Relaxed surfaces of AgLi5Sb2 (P-4m2)

Miller indices refer to the conventional cell with roughly a = 4.7 Å, c = 6.6 Å. A slab's termination, or an adsorbate's site, needn't be the most stable one. Unless it was free, the lattice is the bulk crystal's, which may come from another functional.

A (101) slab (3 Ag, 15 Li and 6 Sb atoms), relaxed in r2SCAN with the first 10 atoms held:
24
Lattice="4.6697 0 0 0 8.0285 0 0 0 25.7239" pbc="T T F"
Li 0 5.232 10.927
Li 2.335 1.318 10.999
Ag 0 2.596 11.912
Li 2.335 6.611 11.912
Sb 0 7.888 12.826
Sb 2.335 3.975 12.898
Li 2.335 1.238 13.812
Li 0 5.253 13.812
Li 0 2.516 14.725
Li 2.335 6.631 14.797
Li 2.335 4.149 7.589
Li 2.335 1.175 8.075
Ag 0 5.373 8.436
Sb 0 2.626 8.815
Sb 2.335 6.666 9.102
Li 0 8.002 9.759
Li 2.335 3.935 10.119
Ag 0 7.961 15.559
Li 2.335 3.863 15.939
Sb 0 5.253 16.651
Sb 2.335 1.145 16.95
Li 2.335 6.355 17.463
Li 0 2.687 17.597
Li 0 7.807 18.094

A (112) slab (5 Ag, 25 Li and 10 Sb atoms), relaxed in r2SCAN with the first 8 atoms held:
40
Lattice="6.6039 0 0 0 9.2878 0 0 0 23.7761" pbc="T T F"
Li 1.651 2.175 11.844
Sb 4.953 6.818 11.844
Sb 4.953 2.262 11.933
Li 0 4.54 11.888
Li 3.302 4.54 11.888
Li 1.651 6.906 11.932
Ag 0 9.184 11.888
Li 3.302 9.184 11.888
Li 4.508 4.607 5.704
Sb 4.894 2.252 7.011
Li 6.377 9.184 7.134
Sb 4.86 6.852 7.168
Li 3.492 9.219 7.3
Li 1.861 2.534 7.516
Li 1.881 6.555 7.502
Ag 6.44 4.539 7.645
Li 4.07 4.478 8.561
Sb 1.574 9.124 9.375
Li 6.403 2.333 9.521
Li 6.465 6.691 9.526
Ag 3.442 2.018 9.594
Li 3.352 6.89 9.644
Sb 1.672 4.525 9.664
Li 5.082 9.113 9.714
Li 3.352 2.19 14.132
Sb 1.672 4.556 14.112
Li 5.082 9.256 14.062
Li 6.465 2.39 14.25
Ag 3.442 7.063 14.182
Li 6.403 6.748 14.255
Sb 1.574 9.245 14.401
Li 4.07 4.603 15.215
Ag 6.44 4.542 16.131
Li 1.881 2.526 16.274
Li 1.861 6.547 16.26
Li 3.492 9.15 16.476
Sb 4.86 2.228 16.608
Li 6.377 9.185 16.642
Sb 4.894 6.829 16.765
Li 4.508 4.474 18.072

A (101) slab (3 Ag, 15 Li and 6 Sb atoms), relaxed in r2SCAN with the first 8 atoms held:
24
Lattice="4.6697 0 0 0 8.0285 0 0 0 24.8819" pbc="T T F"
Li 0 5.232 10.999
Li 2.335 1.318 11.07
Ag 0 2.596 11.984
Li 2.335 6.611 11.984
Sb 0 7.888 12.897
Sb 2.335 3.975 12.97
Li 2.335 1.238 13.883
Li 0 5.253 13.883
Li 2.335 4.129 7.421
Li 0 7.858 7.427
Li 2.335 1.327 8.201
Ag 0 5.295 8.355
Sb 0 2.559 8.648
Sb 2.335 6.72 8.824
Li 2.335 3.916 10.116
Li 0 8.015 10.149
Li 0 2.452 15.056
Li 2.335 6.687 15.133
Li 2.335 3.919 16.039
Ag 0 7.882 16.351
Sb 2.335 1.289 16.719
Sb 0 5.153 16.678
Li 2.335 6.557 17.743
Li 0 2.547 17.802

A (100) slab (3 Ag, 15 Li and 6 Sb atoms), relaxed in r2SCAN with the first 8 atoms held:
24
Lattice="4.6697 0 0 0 6.5308 0 0 0 26.0742" pbc="T T F"
Ag 0 0 11.87
Sb 2.335 1.695 11.87
Li 0 3.265 11.87
Li 2.335 4.96 11.87
Li 2.335 0 14.205
Li 0 1.571 14.205
Li 2.335 3.265 14.205
Sb 0 4.836 14.205
Sb 2.335 1.633 7.144
Li 0 2.998 7.081
Li 2.335 5.134 7.31
Ag 0 0.229 7.554
Li 2.335 3.237 9.475
Sb 0 4.773 9.484
Li 2.335 0.059 9.56
Li 0 1.735 9.667
Ag 0 6.468 16.46
Li 0 3.378 16.577
Li 2.335 4.968 16.577
Sb 2.335 1.724 16.682
Li 0 1.533 18.568
Sb 0 4.954 18.92
Li 2.335 6.343 18.925
Li 2.335 3.521 18.962

A (201) slab (5 Ag, 25 Li and 10 Sb atoms), relaxed in r2SCAN with the first 14 atoms held:
40
Lattice="4.6697 0 0 0 13.8712 0 0 0 25.3928" pbc="T T F"
Li 0 12.992 11.027
Sb 2.335 6.174 11.069
Li 2.335 0.717 11.597
Li 0 7.652 11.597
Sb 0 2.195 12.126
Li 2.335 9.248 12.168
Li 2.335 3.792 12.696
Ag 0 10.727 12.696
Li 0 5.271 13.225
Sb 2.335 12.323 13.267
Li 2.335 6.866 13.796
Li 0 13.802 13.796
Sb 0 8.345 14.324
Li 2.335 1.526 14.366
Li 2.335 2.463 7.086
Sb 0 3.984 7.693
Li 2.335 11.075 8.025
Li 2.335 5.148 8.245
Ag 0 12.448 8.594
Sb 2.335 0.017 8.792
Li 0 1.516 8.993
Li 0 6.578 9.041
Li 2.335 8.446 9.53
Sb 0 9.85 9.675
Li 2.335 2.993 9.87
Ag 0 4.413 10.496
Li 2.335 11.55 10.563
Ag 0 2.995 14.763
Li 2.335 10.066 14.935
Li 0 11.725 15.425
Sb 2.335 4.628 15.793
Li 0 6.09 15.856
Li 2.335 13.052 16.306
Sb 0 0.704 16.571
Li 2.335 7.972 16.565
Ag 0 9.549 16.836
Li 2.335 1.978 17.037
Li 0 3.548 17.269
Sb 2.335 10.634 17.752
Li 0 12.079 18.283
